Relaxed point defects in Mo2N (I41/amd)

Each is one defect in a periodic cell, named by the atoms that it adds and removes. Nearby atoms may have rearranged, and its site needn't be the most stable one. Unless it was free, the lattice is the bulk crystal's, which may come from another functional.

One interstitial H atom (HMo32N16), relaxed in r2SCAN with the lattice free:
49
Lattice="-8.4291 0 0 4.2146 4.1963 8.2111 16.8583 16.7852 16.4223" pbc="T T T"
Mo -4.224 1.062 1.182
Mo -0.02 1.062 1.182
N 2.092 3.159 3.134
N -2.122 3.155 3.197
Mo 0 5.258 5.15
Mo 4.185 5.258 5.15
Mo -2.122 3.158 5.312
Mo 2.092 3.159 5.261
Mo 2.092 5.258 7.111
Mo -2.122 5.258 7.196
N -0.006 5.258 7.273
N 4.191 5.258 7.273
N -0.008 7.353 9.113
N 4.193 7.353 9.113
Mo 6.307 7.365 9.221
Mo 2.092 7.363 9.287
Mo 4.211 9.454 9.381
Mo 8.403 9.454 9.381
Mo 6.307 9.454 11.069
Mo -0.013 7.357 11.24
Mo 4.198 7.357 11.24
Mo 2.092 9.454 11.195
N 6.307 11.553 11.345
N 10.522 11.557 11.408
N 6.307 9.454 13.19
N 2.092 9.454 13.291
Mo 6.307 11.553 13.472
Mo 10.522 11.553 13.524
Mo 4.195 11.552 15.198
Mo 8.419 11.552 15.198
Mo 6.307 13.65 15.277
Mo 10.522 13.65 15.383
N 8.408 13.65 15.46
N 12.635 13.65 15.46
N 8.407 15.752 17.324
N 12.636 15.752 17.324
H 6.307 13.65 17.361
Mo 10.522 15.739 17.432
Mo 14.736 15.741 17.498
Mo 10.522 17.847 19.27
Mo 14.736 17.847 19.35
Mo 8.412 15.747 19.451
Mo 12.631 15.747 19.451
N 10.522 17.847 21.365
N 14.736 17.847 21.472
Mo 12.614 17.847 21.551
Mo 16.858 17.847 21.551
Mo 12.634 19.945 23.41
Mo 16.838 19.945 23.41

Cu in place of one Mo atom (CuMo47N24), relaxed in r2SCAN:
72
Lattice="-6.3834 -6.3834 -3.9611 -6.3834 6.3834 3.9611 -4.2556 4.2556 -7.9222" pbc="T T T"
Cu -10.649 -1.069 -10.437
N -12.756 1.04 -8.987
N -8.519 1.038 -8.998
Mo -8.385 -1.065 -8.913
Mo -10.637 1.122 -8.794
Mo -10.638 -1.059 -7.067
Mo -6.382 -1.088 -7.072
Mo -14.924 3.106 -7.084
Mo -6.35 3.131 -7.105
Mo -10.64 3.183 -7.068
N -4.258 3.166 -6.952
Mo -8.536 -3.178 -6.862
Mo -12.78 1.052 -6.905
Mo -8.515 1.073 -6.911
N -12.785 3.2 -6.931
N -8.494 3.194 -6.898
N -8.514 -1.055 -6.836
Mo -12.734 5.308 -6.781
Mo -8.544 5.305 -6.821
Mo -10.629 1.05 -5.158
Mo -6.345 1.07 -5.063
Mo -10.642 5.309 -5.06
Mo -6.378 -3.184 -5.043
N -10.645 -1.058 -4.967
N -6.392 -1.043 -4.984
N -14.889 3.195 -4.996
N -10.638 3.156 -4.974
N -6.381 3.208 -5.016
N -10.634 7.449 -4.966
Mo -6.51 5.317 -4.922
Mo -12.758 7.437 -4.872
Mo -8.514 7.418 -4.862
Mo -8.512 -1.065 -4.773
Mo -4.251 3.12 -4.843
Mo -12.761 3.227 -4.839
Mo -8.514 3.211 -4.812
Mo -8.485 -3.108 -3.133
Mo -4.279 -3.102 -3.147
N -10.647 1.048 -3.066
Mo -4.249 1.118 -3.069
Mo -8.519 5.308 -3.086
N -6.38 -3.157 -2.973
Mo -8.518 1.052 -3.021
N -6.383 1.107 -2.99
N -2.125 1.065 -3.026
N -10.641 5.291 -2.956
Mo -10.604 -1.074 -2.863
Mo -6.402 -1.044 -2.889
Mo -12.762 1.047 -2.938
Mo -10.638 3.192 -2.871
Mo -6.356 3.212 -2.921
Mo -10.615 7.435 -2.88
N -6.376 5.345 -2.839
Mo -8.49 -1.057 -1.092
Mo -4.269 -1.057 -1.059
Mo -8.512 3.191 -1.115
Mo -4.255 3.201 -1.114
Mo -8.552 7.446 -1.149
Mo -10.731 1.093 -0.979
N -4.244 1.064 -0.985
N -8.494 5.337 -0.996
N -8.55 1.065 -0.939
Mo -6.391 1.053 -0.914
Mo -2.027 1.066 -0.947
Mo -10.638 5.347 -0.862
N -12.764 1.074 -0.811
Mo -6.382 5.28 -0.772
Mo -6.392 3.162 0.876
N -8.541 3.176 0.97
N -4.237 3.169 0.976
Mo -8.54 5.312 1.098
Mo -6.386 5.329 2.858

Cu in place of one N atom (CuMo48N23), relaxed in r2SCAN:
72
Lattice="-6.3834 -6.3834 -3.9611 -6.3834 6.3834 3.9611 -4.2556 4.2556 -7.9222" pbc="T T T"
Mo -10.633 -1.302 -10.95
Mo -8.532 -1.055 -9.056
N -12.728 1.074 -8.776
N -8.539 1.079 -8.778
Mo -10.639 1.097 -8.546
Mo -6.393 -1.051 -7.156
Mo -14.872 3.184 -7.078
Mo -6.414 3.194 -7.05
Mo -10.652 -1.051 -6.978
N -12.775 3.194 -6.96
Mo -10.627 3.176 -6.99
N -8.502 3.188 -7
Mo -8.498 -3.193 -6.873
N -8.494 -1.044 -6.94
N -4.26 3.066 -6.845
Mo -12.751 5.319 -6.802
Mo -8.511 5.315 -6.799
Mo -8.508 1.047 -6.708
Mo -12.763 1.068 -6.704
Mo -6.38 -3.193 -5.293
N -6.374 -1.094 -5.086
Mo -6.364 5.341 -5.133
Mo -6.345 1.034 -4.978
Mo -10.616 1.062 -5.041
N -14.925 3.207 -4.997
N -6.358 3.208 -4.952
Mo -10.616 5.332 -5.01
N -10.626 -1.102 -4.883
Mo -12.767 3.233 -4.867
N -10.629 3.192 -4.922
Mo -8.494 3.227 -4.9
Mo -12.787 7.48 -4.932
N -10.636 7.468 -4.934
Mo -8.482 7.465 -4.92
Mo -8.508 -1.098 -4.823
Mo -4.262 3.138 -4.768
Mo -12.764 1.082 -3.207
Mo -8.529 1.064 -3.09
Mo -4.241 1.066 -3.061
Mo -8.489 5.329 -3.107
Cu -6.366 -3.229 -2.953
Mo -6.406 -0.873 -3.005
N -6.392 5.361 -3.046
Mo -8.705 -3.177 -2.935
Mo -4.038 -3.183 -2.939
N -10.657 1.057 -2.95
N -2.113 1.065 -2.902
N -6.398 1.15 -2.88
Mo -10.636 3.208 -2.86
Mo -6.389 3.209 -2.869
N -10.643 5.309 -2.916
Mo -10.612 -1.035 -2.798
Mo -10.626 7.402 -2.829
Mo -4.272 -1.076 -1.168
Mo -8.473 3.201 -1.19
Mo -4.3 3.18 -1.186
Mo -8.5 -1.058 -1.138
N -12.766 1.094 -1.139
N -8.499 1.068 -0.984
N -4.244 1.057 -0.969
N -8.525 5.301 -1.013
Mo -8.568 7.439 -1.045
Mo -6.358 5.298 -0.945
Mo -10.638 1.078 -0.843
Mo -6.378 1.113 -0.793
Mo -2.115 1.064 -0.805
Mo -10.649 5.298 -0.823
N -8.421 3.204 0.89
Mo -6.379 3.157 0.899
N -4.328 3.205 0.896
Mo -8.506 5.363 1.085
Mo -6.38 5.348 2.945
